Relaxed crystal structures

Fe2Cr3O12 (P21/c), relaxed in r2SCAN+U:
{"group": "P2_1/n", "cell": {"a": 8.809, "b": 9.025, "c": 12.278, "beta": 90.77}, "sites": [["Fe", "4e", 0.249, 0.4653, 0.1205], ["Fe", "4e", 0.7526, 0.4683, 0.3822], ["Cr", "4e", 0.1056, 0.1171, 0.1434], ["Cr", "4e", 0.6031, 0.1209, 0.3519], ["Cr", "4e", 0.0314, 0.2493, 0.4902], ["O", "4e", 0.9235, 0.1093, 0.113], ["O", "4e", 0.1428, 0.9982, 0.2408], ["O", "4e", 0.2073, 0.0763, 0.037], ["O", "4e", 0.1527, 0.2846, 0.1825], ["O", "4e", 0.4257, 0.0802, 0.3253], ["O", "4e", 0.7131, 1.0256, 0.2704], ["O", "4e", 0.6433, 0.0786, 0.4782], ["O", "4e", 0.6251, 0.2999, 0.3331], ["O", "4e", 0.926, 0.3203, 0.3921], ["O", "4e", 0.1711, 0.1556, 0.4375], ["O", "4e", 0.4274, 0.3607, 0.0647], ["O", "4e", 0.5999, 0.1191, 0.0684]]}

Fe2Cr3O12 (P21/c), relaxed in r2SCAN:
{"group": "P2_1/n", "cell": {"a": 8.792, "b": 9.002, "c": 12.252, "beta": 90.74}, "sites": [["Fe", "4e", 0.2495, 0.4652, 0.1209], ["Fe", "4e", 0.7525, 0.4687, 0.3817], ["Cr", "4e", 0.1057, 0.1171, 0.1432], ["Cr", "4e", 0.6031, 0.1209, 0.3522], ["Cr", "4e", 0.031, 0.2495, 0.4902], ["O", "4e", 0.9231, 0.1087, 0.1134], ["O", "4e", 0.144, 0.9981, 0.241], ["O", "4e", 0.2072, 0.0763, 0.0363], ["O", "4e", 0.1528, 0.2852, 0.1822], ["O", "4e", 0.425, 0.0803, 0.3264], ["O", "4e", 0.7124, 0.0251, 0.2697], ["O", "4e", 0.644, 0.078, 0.4786], ["O", "4e", 0.6256, 0.3005, 0.3336], ["O", "4e", 0.9256, 0.3205, 0.3918], ["O", "4e", 0.1703, 0.1541, 0.4376], ["O", "4e", 0.4261, 0.3598, 0.0655], ["O", "4e", 0.6012, 0.1183, 0.0679]]}

Fe2Cr3O12 (Pbcn), relaxed in r2SCAN+U:
{"group": "Pbcn", "cell": {"a": 12.21, "b": 8.306, "c": 8.278}, "sites": [["Fe", "8d", 0.0914, 0.2472, 0.1095], ["Cr", "4c", 0, 0.6028, 0.25], ["Cr", "8d", 0.1701, 0.1128, 0.4722], ["O", "8d", 0.0791, 0.2226, 0.3544], ["O", "8d", 0.2508, 0.2694, 0.0848], ["O", "8d", 0.0681, 0.2806, 0.8761], ["O", "8d", 0.1004, 0.0111, 0.0885], ["O", "8d", 0.0804, 0.4863, 0.1445], ["O", "8d", 0.2442, 0.0112, 0.3583]]}
